Relaxed surfaces of PtZn3 (P63/mmc)

Miller indices refer to the conventional cell with roughly a = 5.4 Å, c = 4.4 Å. A slab's termination, or an adsorbate's site, needn't be the most stable one. Unless it was free, the lattice is the bulk crystal's, which may come from another functional.

A (0001) slab (6 Pt and 18 Zn atoms), relaxed in r2SCAN:
24
Lattice="5.4157 0 0 -2.7078 4.6901 0 0 0 25.2354" pbc="T T F"
Zn 1.334 0.77 7.003
Zn 4.082 0.77 7.003
Zn 2.708 3.15 7.003
Pt 0 3.127 7.172
Zn 0 1.556 9.302
Pt 2.708 1.563 9.273
Zn -1.36 3.912 9.302
Zn 1.36 3.912 9.302
Zn 1.367 0.789 11.513
Zn 4.049 0.789 11.513
Pt 0 3.127 11.482
Zn 2.708 3.112 11.513
Zn 0 1.578 13.722
Zn -1.341 3.901 13.722
Zn 1.341 3.901 13.722
Pt 2.708 1.563 13.753
Zn 1.348 0.778 15.933
Zn 4.068 0.778 15.933
Zn 2.708 3.134 15.933
Pt 0 3.127 15.962
Pt 2.708 1.563 18.064
Zn 0 1.541 18.232
Zn -1.374 3.92 18.232
Zn 1.374 3.92 18.232

A (10-10) slab (6 Pt and 18 Zn atoms), relaxed in r2SCAN:
24
Lattice="4.4062 0 0 0 5.4157 0 0 0 26.7159" pbc="T T F"
Zn 3.305 1.39 7.186
Zn 3.305 4.025 7.186
Zn 1.102 0 7.683
Pt 1.102 2.708 7.893
Pt 3.305 0 9.501
Zn 3.305 2.708 9.48
Zn 1.102 1.332 10.185
Zn 1.102 4.084 10.185
Zn 3.305 1.345 11.814
Zn 3.305 4.07 11.814
Pt 1.102 0 12.578
Zn 1.102 2.708 12.557
Pt 3.305 2.708 14.138
Zn 3.305 0 14.159
Zn 1.102 1.362 14.902
Zn 1.102 4.053 14.902
Zn 3.305 1.376 16.531
Zn 3.305 4.04 16.531
Zn 1.102 0 17.236
Pt 1.102 2.708 17.215
Pt 3.305 0 18.823
Zn 3.305 2.708 19.033
Zn 1.102 1.318 19.53
Zn 1.102 4.098 19.53

A (10-11) slab (8 Pt and 24 Zn atoms), relaxed in r2SCAN:
32
Lattice="5.4157 0 0 2.7078 6.4352 0 0 0 26.5377" pbc="T T F"
Zn 4.152 4.192 7.269
Zn 6.679 4.192 7.269
Zn 5.416 2.061 7.937
Zn 2.708 0.033 8.006
Pt 2.708 6.019 8.303
Pt 2.708 2.565 8.701
Zn 4.094 4.559 9.928
Zn 6.737 4.559 9.928
Zn 1.323 0.896 10.211
Zn 4.092 0.896 10.211
Zn 2.708 2.885 11.391
Pt 5.416 2.895 11.41
Pt 2.708 5.666 11.946
Zn 5.416 5.669 11.932
Zn 1.349 1.278 13.041
Zn 4.066 1.278 13.041
Zn 4.066 3.953 13.497
Zn 6.765 3.953 13.497
Zn 2.708 5.997 14.606
Pt 5.416 6 14.591
Zn 2.708 2.346 15.147
Pt 5.416 2.336 15.127
Zn 4.092 4.335 16.326
Zn 6.739 4.335 16.326
Zn 1.322 0.672 16.609
Zn 4.094 0.672 16.609
Pt 2.708 2.666 17.837
Pt 5.416 5.647 18.235
Zn 2.708 5.198 18.531
Zn 5.416 3.17 18.601
Zn 1.264 1.039 19.268
Zn 4.152 1.039 19.268

A (10-13) slab (16 Pt and 48 Zn atoms), relaxed in r2SCAN:
64
Lattice="5.4157 0 0 2.7078 14.7441 0 0 0 25.2025" pbc="T T F"
Zn 4.089 11.033 7.25
Zn 6.741 11.031 7.249
Zn 5.415 2.331 7.675
Zn 5.414 8.889 7.722
Pt 2.707 2.091 7.857
Pt 2.707 8.918 7.988
Zn 1.303 0.013 8.123
Zn 4.111 0.012 8.124
Zn 1.35 6.708 8.346
Zn 4.064 6.707 8.344
Zn 2.708 4.514 8.608
Pt 2.705 12.6 8.82
Zn 5.414 12.665 8.881
Pt 5.415 4.558 9.095
Zn 4.052 10.397 9.806
Zn 6.777 10.397 9.806
Zn 1.364 2.423 10.001
Zn 4.049 2.423 10.001
Pt 5.413 8.185 10.37
Zn 5.415 0.114 10.541
Zn 2.706 8.14 10.451
Pt 2.706 0.101 10.593
Zn 1.362 5.908 10.96
Zn 4.051 5.908 10.959
Zn 4.039 12.634 11.235
Zn 6.792 12.634 11.235
Zn 5.415 3.777 11.8
Pt 2.707 3.803 11.878
Pt 2.707 10.422 12.101
Zn 5.415 10.445 12.094
Zn 1.374 1.547 12.498
Zn 4.041 1.548 12.497
Zn 4.082 8.195 12.706
Zn 6.749 8.195 12.704
Zn 5.416 14.042 13.108
Pt 2.708 14.064 13.102
Pt 5.417 5.94 13.324
Zn 2.709 5.966 13.402
Zn 4.039 11.853 13.968
Zn 6.792 11.853 13.968
Zn 1.346 3.835 14.242
Zn 4.073 3.835 14.243
Pt 5.417 9.641 14.609
Zn 2.709 9.629 14.662
Pt 2.71 1.558 14.833
Zn 5.417 1.603 14.752
Zn 1.344 7.32 15.202
Zn 4.075 7.319 15.202
Zn 4.054 14.09 15.396
Zn 6.78 14.089 15.397
Pt 2.708 5.185 16.108
Zn 5.418 11.822 16.322
Pt 2.71 11.887 16.382
Zn 5.416 5.229 16.595
Zn 1.358 3.035 16.857
Zn 4.059 3.036 16.858
Zn 4.013 9.73 17.079
Zn 6.821 9.73 17.079
Pt 5.416 0.824 17.215
Pt 5.416 7.652 17.346
Zn 2.71 0.854 17.48
Zn 2.709 7.412 17.527
Zn 4.09 13.456 17.954
Zn 6.743 13.454 17.953
